Relaxed structures from a DFT study of Mo(N(CH3)2)4 adsorbed on Mo(110) precovered with 11.4 Si per nm²

They can include metastable forms and reference structures, such as a clean host or a free molecule. Learned potentials proposed many of the starting structures, and made any amorphous part.

A slab (C8H24Mo101N4Si20, net moment 0.7 μB), relaxed in rev-vdW-DF2 with the first 50 atoms held:
157
Lattice="13.6343 0 0 -4.5448 12.8545 0 0 0 30" pbc="T T F"
Mo 0 0 6
Mo 2.727 0 6
Mo 5.454 0 6
Mo 8.181 0 6
Mo 10.907 0 6
Mo -0.909 2.571 6
Mo 1.818 2.571 6
Mo 4.545 2.571 6
Mo 7.272 2.571 6
Mo 9.998 2.571 6
Mo -1.818 5.142 6
Mo 0.909 5.142 6
Mo 3.636 5.142 6
Mo 6.363 5.142 6
Mo 9.089 5.142 6
Mo -2.727 7.713 6
Mo 0 7.713 6
Mo 2.727 7.713 6
Mo 5.454 7.713 6
Mo 8.181 7.713 6
Mo -3.636 10.284 6
Mo -0.909 10.284 6
Mo 1.818 10.284 6
Mo 4.545 10.284 6
Mo 7.272 10.284 6
Mo 0.909 1.286 8.226
Mo 3.636 1.286 8.226
Mo 6.363 1.286 8.226
Mo 9.089 1.286 8.226
Mo 11.816 1.286 8.226
Mo 0 3.856 8.226
Mo 2.727 3.856 8.226
Mo 5.454 3.856 8.226
Mo 8.181 3.856 8.226
Mo 10.907 3.856 8.226
Mo -0.909 6.427 8.226
Mo 1.818 6.427 8.226
Mo 4.545 6.427 8.226
Mo 7.272 6.427 8.226
Mo 9.999 6.427 8.226
Mo -1.818 8.998 8.226
Mo 0.909 8.998 8.226
Mo 3.636 8.998 8.226
Mo 6.363 8.998 8.226
Mo 9.089 8.998 8.226
Mo -2.727 11.569 8.226
Mo 0 11.569 8.226
Mo 2.727 11.569 8.226
Mo 5.454 11.569 8.226
Mo 8.181 11.569 8.226
Mo 4.544 2.548 10.448
Mo 9.995 2.55 10.447
Mo -1.815 5.145 10.434
Mo 0.911 5.133 10.429
Mo 3.641 5.146 10.433
Mo 6.365 5.141 10.423
Mo 9.093 5.141 10.434
Mo -0.003 7.72 10.428
Mo 2.723 7.708 10.437
Mo 5.45 7.715 10.436
Mo 8.178 7.717 10.424
Mo 10.901 7.708 10.434
Mo -3.635 10.307 10.449
Mo 4.549 10.304 10.447
Mo 0 0.003 10.46
Mo 2.727 0 10.457
Mo 5.455 -0.001 10.459
Mo 10.911 0.008 10.458
Mo -0.905 2.559 10.465
Mo 1.818 2.55 10.454
Mo 7.274 2.55 10.45
Mo -0.908 10.303 10.452
Mo 1.815 10.295 10.463
Mo 7.27 10.305 10.45
Mo 3.633 12.848 10.458
Mo 0.034 3.891 12.646
Mo 2.778 3.878 12.631
Mo 5.499 3.872 12.603
Mo 8.217 3.878 12.637
Mo 10.931 3.865 12.612
Mo -0.902 6.432 12.643
Mo 1.81 6.412 12.649
Mo 7.272 6.429 12.625
Mo -1.868 8.978 12.626
Mo 0.873 8.959 12.643
Mo 3.612 8.991 12.614
Mo 6.327 8.978 12.641
Mo 9.048 8.989 12.61
Mo 0.883 1.276 12.671
Mo 3.606 1.265 12.669
Mo 6.336 1.26 12.665
Mo 9.054 1.263 12.665
Mo 11.789 1.274 12.684
Mo 4.548 6.428 12.68
Mo 9.992 6.427 12.678
Mo -2.695 11.59 12.67
Mo 0.03 11.581 12.662
Mo 2.757 11.582 12.68
Mo 5.492 11.594 12.664
Mo 8.209 11.596 12.662
Si 4.72 2.388 14.639
Si -0.985 10.373 14.639
Si -0.754 2.45 14.671
Si 7.397 2.426 14.653
Si 10.104 2.415 14.659
Si 1.912 2.473 14.655
Si -1.313 4.935 14.705
Si 2.232 7.911 14.701
Si 1.669 10.394 14.655
Si 4.45 10.441 14.658
Si 7.164 10.425 14.654
Si 9.819 10.493 14.659
Si 4.46 4.822 14.811
Si 9.835 4.845 14.848
Si 7.038 4.945 14.765
Si 7.532 7.909 14.763
Si 4.731 8.011 14.844
Si 10.124 8.042 14.798
Si 1.958 4.939 14.887
Si -0.986 7.905 14.857
H 3.793 0.173 16.786
H 0.701 11.998 16.924
H 5.348 0.892 17.291
H 2.906 10.078 17.445
C 0.166 12.845 17.377
H 1.497 7.999 17.622
H -1.42 9.015 17.598
H -3.026 9.775 17.708
C -2.26 9.216 18.277
C 2.598 10.328 18.477
H -2.701 8.246 18.577
H 2.579 11.425 18.568
C 1.261 8.307 18.659
N 1.279 9.764 18.758
N -0.143 12.58 18.779
H 2.748 1.06 18.863
H 0.269 7.911 18.917
H 3.358 9.925 19.172
H 2.015 7.853 19.328
C 3.687 0.836 19.403
H 4.31 1.749 19.382
N -1.817 9.96 19.454
Mo -0.097 10.825 19.581
H -3.686 10.919 19.785
C -2.931 10.32 20.328
H 3.445 0.604 20.45
H 10.203 9.407 20.699
H -2.575 10.898 21.192
H 1.374 12.836 21.223
N 0.277 11.051 21.475
H -0.655 9.241 22.035
C 1.196 12.064 21.983
H 2.17 11.625 22.27
C 0.023 9.998 22.452
H 0.959 9.495 22.762
H 0.772 12.551 22.881
H -0.445 10.42 23.362

A slab (C8H24Mo101N4Si20, net moment 0.7 μB), relaxed in rev-vdW-DF2 with the first 50 atoms held:
157
Lattice="13.6343 0 0 -4.5448 12.8545 0 0 0 30" pbc="T T F"
Mo 0 0 6
Mo 2.727 0 6
Mo 5.454 0 6
Mo 8.181 0 6
Mo 10.907 0 6
Mo -0.909 2.571 6
Mo 1.818 2.571 6
Mo 4.545 2.571 6
Mo 7.272 2.571 6
Mo 9.998 2.571 6
Mo -1.818 5.142 6
Mo 0.909 5.142 6
Mo 3.636 5.142 6
Mo 6.363 5.142 6
Mo 9.089 5.142 6
Mo -2.727 7.713 6
Mo 0 7.713 6
Mo 2.727 7.713 6
Mo 5.454 7.713 6
Mo 8.181 7.713 6
Mo -3.636 10.284 6
Mo -0.909 10.284 6
Mo 1.818 10.284 6
Mo 4.545 10.284 6
Mo 7.272 10.284 6
Mo 0.909 1.286 8.226
Mo 3.636 1.286 8.226
Mo 6.363 1.286 8.226
Mo 9.089 1.286 8.226
Mo 11.816 1.286 8.226
Mo 0 3.856 8.226
Mo 2.727 3.856 8.226
Mo 5.454 3.856 8.226
Mo 8.181 3.856 8.226
Mo 10.907 3.856 8.226
Mo -0.909 6.427 8.226
Mo 1.818 6.427 8.226
Mo 4.545 6.427 8.226
Mo 7.272 6.427 8.226
Mo 9.999 6.427 8.226
Mo -1.818 8.998 8.226
Mo 0.909 8.998 8.226
Mo 3.636 8.998 8.226
Mo 6.363 8.998 8.226
Mo 9.089 8.998 8.226
Mo -2.727 11.569 8.226
Mo 0 11.569 8.226
Mo 2.727 11.569 8.226
Mo 5.454 11.569 8.226
Mo 8.181 11.569 8.226
Mo 7.274 2.55 10.447
Mo 9.994 2.55 10.446
Mo -1.814 5.146 10.436
Mo 0.912 5.133 10.43
Mo 3.642 5.146 10.435
Mo 6.365 5.138 10.418
Mo 9.095 5.143 10.435
Mo -0.002 7.72 10.427
Mo 2.723 7.707 10.436
Mo 5.45 7.714 10.435
Mo 8.178 7.717 10.419
Mo 10.901 7.708 10.435
Mo -3.634 10.307 10.449
Mo 4.549 10.304 10.446
Mo 7.269 10.305 10.45
Mo 0.001 0.002 10.46
Mo 2.727 0 10.458
Mo 10.909 0.009 10.457
Mo 4.543 2.548 10.45
Mo -0.905 2.561 10.466
Mo 1.818 2.55 10.455
Mo -0.909 10.303 10.453
Mo 1.814 10.293 10.465
Mo 3.633 12.845 10.457
Mo 0.909 12.851 10.46
Mo 2.777 3.88 12.63
Mo 5.5 3.868 12.607
Mo 8.219 3.884 12.631
Mo 10.927 3.863 12.611
Mo -0.902 6.435 12.647
Mo 1.81 6.417 12.649
Mo 7.271 6.43 12.612
Mo -1.87 8.972 12.627
Mo 0.875 8.957 12.644
Mo 3.615 8.987 12.611
Mo 6.326 8.977 12.64
Mo 9.044 8.987 12.605
Mo 0.88 1.271 12.665
Mo 3.607 1.268 12.68
Mo 6.338 1.255 12.652
Mo 9.051 1.26 12.666
Mo 11.789 1.276 12.685
Mo 0.032 3.893 12.651
Mo 4.55 6.424 12.68
Mo 9.995 6.431 12.685
Mo -2.697 11.585 12.675
Mo 0.027 11.581 12.663
Mo 2.754 11.574 12.689
Mo 5.491 11.596 12.661
Mo 8.204 11.596 12.658
Si 1.853 2.521 14.633
Si 7.376 2.46 14.62
Si -0.954 10.33 14.632
Si 4.77 2.347 14.662
Si -0.756 2.448 14.677
Si 10.101 2.408 14.662
Si -1.338 4.941 14.701
Si 2.234 7.921 14.703
Si 1.641 10.398 14.666
Si 4.476 10.419 14.652
Si 7.151 10.433 14.652
Si 9.786 10.505 14.656
Si 4.457 4.792 14.808
Si 9.819 4.831 14.85
Si 7.034 4.981 14.758
Si 7.52 7.891 14.756
Si 10.068 8.07 14.819
Si 1.966 4.966 14.888
Si -1.083 7.877 14.887
Si 4.713 7.996 14.851
H -1.707 12.315 16.308
H 2.749 12.289 16.429
H 3.046 1.116 16.93
H 7.084 1.097 17.037
C 2.694 0.11 17.192
C 7.401 0.084 17.318
H 1.608 0.157 17.401
H 8.475 0.112 17.587
H 3.699 3.646 17.767
H 6.26 3.669 17.777
H -1.339 10.397 17.835
H 2.261 10.384 17.924
N -1.136 12.448 18.353
N 2.068 12.437 18.437
N 4.988 2.286 18.746
C 3.766 3.089 18.72
C 6.192 3.115 18.732
C -1.529 11.08 18.684
H 2.875 2.452 18.807
H 7.094 2.496 18.833
C 2.415 11.06 18.785
H -2.611 11.041 18.91
Mo 4.995 0.396 19.101
H 3.481 10.999 19.074
H 3.759 3.821 19.549
H 6.174 3.85 19.558
H -0.977 10.717 19.563
H 1.806 10.705 19.63
N 4.95 0.03 21.011
H 2.844 0.026 21.133
H 7.048 0.039 21.234
C 3.72 0.073 21.793
C 6.141 0.083 21.851
H 3.653 0.997 22.398
H 6.173 1.009 22.456
H -0.868 12.069 22.488
H 1.611 12.081 22.551

A slab (C8H24Mo101N4Si20, net moment 0.9 μB), relaxed in rev-vdW-DF2 with the first 50 atoms held:
157
Lattice="13.6343 0 0 -4.5448 12.8545 0 0 0 30" pbc="T T F"
Mo 0 0 6
Mo 2.727 0 6
Mo 5.454 0 6
Mo 8.181 0 6
Mo 10.907 0 6
Mo -0.909 2.571 6
Mo 1.818 2.571 6
Mo 4.545 2.571 6
Mo 7.272 2.571 6
Mo 9.998 2.571 6
Mo -1.818 5.142 6
Mo 0.909 5.142 6
Mo 3.636 5.142 6
Mo 6.363 5.142 6
Mo 9.089 5.142 6
Mo -2.727 7.713 6
Mo 0 7.713 6
Mo 2.727 7.713 6
Mo 5.454 7.713 6
Mo 8.181 7.713 6
Mo -3.636 10.284 6
Mo -0.909 10.284 6
Mo 1.818 10.284 6
Mo 4.545 10.284 6
Mo 7.272 10.284 6
Mo 0.909 1.286 8.226
Mo 3.636 1.286 8.226
Mo 6.363 1.286 8.226
Mo 9.089 1.286 8.226
Mo 11.816 1.286 8.226
Mo 0 3.856 8.226
Mo 2.727 3.856 8.226
Mo 5.454 3.856 8.226
Mo 8.181 3.856 8.226
Mo 10.907 3.856 8.226
Mo -0.909 6.427 8.226
Mo 1.818 6.427 8.226
Mo 4.545 6.427 8.226
Mo 7.272 6.427 8.226
Mo 9.999 6.427 8.226
Mo -1.818 8.998 8.226
Mo 0.909 8.998 8.226
Mo 3.636 8.998 8.226
Mo 6.363 8.998 8.226
Mo 9.089 8.998 8.226
Mo -2.727 11.569 8.226
Mo 0 11.569 8.226
Mo 2.727 11.569 8.226
Mo 5.454 11.569 8.226
Mo 8.181 11.569 8.226
Mo 4.543 2.548 10.45
Mo 7.274 2.549 10.45
Mo 9.995 2.55 10.447
Mo -1.814 5.147 10.435
Mo 0.912 5.134 10.427
Mo 3.643 5.147 10.435
Mo 6.365 5.137 10.421
Mo 9.093 5.14 10.434
Mo -0.002 7.723 10.428
Mo 2.723 7.708 10.436
Mo 5.449 7.712 10.436
Mo 8.178 7.715 10.419
Mo 10.902 7.71 10.432
Mo -3.635 10.307 10.449
Mo 4.549 10.304 10.446
Mo 7.269 10.305 10.45
Mo 0 0.003 10.461
Mo 2.727 0.001 10.458
Mo 10.912 0.008 10.458
Mo -0.905 2.561 10.466
Mo 1.818 2.552 10.453
Mo -0.909 10.305 10.455
Mo 1.814 10.295 10.467
Mo 3.634 12.845 10.457
Mo 0.908 12.853 10.46
Mo 0.031 3.892 12.646
Mo 2.78 3.882 12.627
Mo 5.499 3.865 12.609
Mo 8.217 3.876 12.642
Mo 10.926 3.862 12.609
Mo -0.9 6.442 12.641
Mo 1.81 6.421 12.643
Mo 7.271 6.425 12.616
Mo -1.87 8.977 12.631
Mo 3.614 8.99 12.613
Mo 6.326 8.975 12.635
Mo 9.043 8.982 12.604
Mo 0.883 1.277 12.665
Mo 3.606 1.269 12.677
Mo 6.339 1.258 12.659
Mo 9.053 1.258 12.663
Mo 11.79 1.276 12.693
Mo 4.551 6.425 12.684
Mo 9.995 6.429 12.674
Mo 0.876 8.962 12.65
Mo -2.696 11.59 12.671
Mo 0.027 11.582 12.67
Mo 2.754 11.579 12.684
Mo 5.49 11.593 12.665
Mo 8.208 11.599 12.662
Si 1.858 2.538 14.633
Si -0.977 10.36 14.649
Si 7.159 10.414 14.638
Si 9.818 10.463 14.635
Si 4.753 2.346 14.664
Si -0.734 2.441 14.685
Si 7.393 2.418 14.654
Si 10.08 2.427 14.656
Si -1.344 4.947 14.673
Si 2.234 7.917 14.704
Si 1.661 10.41 14.675
Si 4.437 10.444 14.66
Si 4.479 4.787 14.819
Si 9.803 4.858 14.835
Si 7.03 4.958 14.762
Si 7.506 7.887 14.76
Si 10.081 8.029 14.811
Si 1.998 4.989 14.875
Si -1.054 7.897 14.886
Si 4.718 8.019 14.85
H 2.655 0.511 16.4
H -3.505 12.624 16.512
H 6.435 12.31 16.736
C -2.589 12.838 17.076
H 11.815 4.247 17.267
H 10.879 1.113 17.357
H -2.117 11.881 17.369
H 0.674 4.733 17.544
H 8.169 10.797 17.525
C 11.075 0.073 17.649
H 11.113 2.929 18.237
C 11.875 3.721 18.24
N 7.873 12.777 18.194
N 1.664 0.783 18.259
H 3.467 1.885 18.265
H 5.761 12.59 18.368
N -0.428 3.18 18.453
C 0.607 4.202 18.512
C 8.211 11.379 18.465
H 1.594 3.758 18.708
C 2.871 1.241 18.938
Mo -0.081 1.322 18.857
H 9.227 11.292 18.878
H 11.624 4.443 19.041
H 3.503 0.381 19.228
H 7.495 10.933 19.18
H 0.385 4.94 19.305
H 2.623 1.814 19.843
N -0.101 1.197 20.803
H 11.748 2.329 20.884
H -2.961 12.802 21.032
C 12.407 1.745 21.545
C 0.775 0.385 21.631
H 11.801 0.945 22.012
H -4.328 12.413 22.11
H 12.755 2.419 22.35
H 1.228 0.992 22.439

A slab (C8H24Mo101N4Si20, net moment 0.7 μB), relaxed in rev-vdW-DF2 with the first 50 atoms held:
157
Lattice="13.6343 0 0 -4.5448 12.8545 0 0 0 30" pbc="T T F"
Mo 0 0 6
Mo 2.727 0 6
Mo 5.454 0 6
Mo 8.181 0 6
Mo 10.907 0 6
Mo -0.909 2.571 6
Mo 1.818 2.571 6
Mo 4.545 2.571 6
Mo 7.272 2.571 6
Mo 9.998 2.571 6
Mo -1.818 5.142 6
Mo 0.909 5.142 6
Mo 3.636 5.142 6
Mo 6.363 5.142 6
Mo 9.089 5.142 6
Mo -2.727 7.713 6
Mo 0 7.713 6
Mo 2.727 7.713 6
Mo 5.454 7.713 6
Mo 8.181 7.713 6
Mo -3.636 10.284 6
Mo -0.909 10.284 6
Mo 1.818 10.284 6
Mo 4.545 10.284 6
Mo 7.272 10.284 6
Mo 0.909 1.286 8.226
Mo 3.636 1.286 8.226
Mo 6.363 1.286 8.226
Mo 9.089 1.286 8.226
Mo 11.816 1.286 8.226
Mo 0 3.856 8.226
Mo 2.727 3.856 8.226
Mo 5.454 3.856 8.226
Mo 8.181 3.856 8.226
Mo 10.907 3.856 8.226
Mo -0.909 6.427 8.226
Mo 1.818 6.427 8.226
Mo 4.545 6.427 8.226
Mo 7.272 6.427 8.226
Mo 9.999 6.427 8.226
Mo -1.818 8.998 8.226
Mo 0.909 8.998 8.226
Mo 3.636 8.998 8.226
Mo 6.363 8.998 8.226
Mo 9.089 8.998 8.226
Mo -2.727 11.569 8.226
Mo 0 11.569 8.226
Mo 2.727 11.569 8.226
Mo 5.454 11.569 8.226
Mo 8.181 11.569 8.226
Mo 7.275 2.55 10.447
Mo 9.994 2.55 10.445
Mo -1.815 5.146 10.435
Mo 0.912 5.133 10.43
Mo 3.642 5.146 10.436
Mo 6.364 5.138 10.418
Mo 9.094 5.144 10.436
Mo -0.002 7.72 10.425
Mo 2.723 7.706 10.437
Mo 5.449 7.714 10.437
Mo 8.178 7.718 10.42
Mo 10.901 7.707 10.435
Mo -3.634 10.308 10.449
Mo 4.549 10.304 10.447
Mo 0.001 0.002 10.461
Mo 2.727 0.001 10.457
Mo 10.91 0.009 10.458
Mo 4.543 2.548 10.45
Mo -0.905 2.561 10.466
Mo 1.818 2.55 10.454
Mo -0.909 10.303 10.451
Mo 1.815 10.294 10.465
Mo 7.268 10.304 10.451
Mo 3.634 12.845 10.457
Mo 0.909 12.852 10.459
Mo 0.032 3.892 12.649
Mo 2.777 3.879 12.631
Mo 5.501 3.869 12.608
Mo 8.219 3.884 12.632
Mo 10.927 3.864 12.61
Mo -0.902 6.434 12.644
Mo 7.271 6.431 12.614
Mo -1.87 8.971 12.625
Mo 0.874 8.959 12.643
Mo 3.613 8.986 12.612
Mo 6.326 8.977 12.643
Mo 9.047 8.99 12.607
Mo 0.881 1.273 12.666
Mo 3.607 1.271 12.678
Mo 6.339 1.256 12.651
Mo 9.052 1.261 12.665
Mo 11.79 1.276 12.685
Mo 1.81 6.416 12.651
Mo 4.549 6.423 12.682
Mo 9.993 6.43 12.687
Mo -2.695 11.589 12.676
Mo 0.028 11.584 12.658
Mo 2.754 11.576 12.693
Mo 5.492 11.596 12.662
Mo 8.206 11.596 12.66
Si 1.849 2.524 14.64
Si 7.375 2.457 14.625
Si -0.962 10.335 14.619
Si 4.481 10.411 14.648
Si 4.773 2.345 14.659
Si 10.106 2.407 14.66
Si -0.757 2.451 14.676
Si -1.34 4.945 14.698
Si 2.216 7.934 14.707
Si 7.547 7.888 14.748
Si 1.623 10.416 14.668
Si 7.155 10.429 14.655
Si 9.796 10.509 14.663
Si 4.468 4.786 14.817
Si 7.037 4.98 14.761
Si 10.085 8.075 14.821
Si 9.82 4.828 14.851
Si 1.984 4.968 14.89
Si -1.056 7.878 14.881
Si 4.699 7.992 14.855
H 3.12 0.526 16.338
H 7.658 0.512 16.388
H -1.258 11.733 16.996
H 2.862 11.714 17.002
C -1.561 12.759 17.243
C 3.204 12.718 17.281
H -2.639 12.757 17.491
H 4.276 12.668 17.55
H 3.596 2.466 17.809
H -0.498 9.183 17.821
H 2.069 9.166 17.818
H 7.208 2.434 17.869
N 3.759 0.421 18.364
N 6.972 0.39 18.397
C 3.419 1.808 18.68
C 7.35 1.762 18.735
C 2.002 9.738 18.762
C -0.423 9.758 18.763
H -1.315 10.396 18.845
H 2.904 10.36 18.848
N 0.796 10.565 18.762
H 2.349 1.884 18.948
H 8.417 1.801 19.02
Mo 0.806 12.46 19.088
H 4.017 2.172 19.528
H 6.75 2.135 19.578
H -0.422 9.044 19.607
H 1.987 9.02 19.602
N 0.79 12.839 20.997
H 3.23 0.012 21.147
H 2.891 12.808 21.193
C -0.43 12.811 21.795
C 1.991 12.778 21.821
H -0.499 11.888 22.402
H 2.021 11.855 22.431
H 4.092 0.815 22.491
H 6.569 0.783 22.517
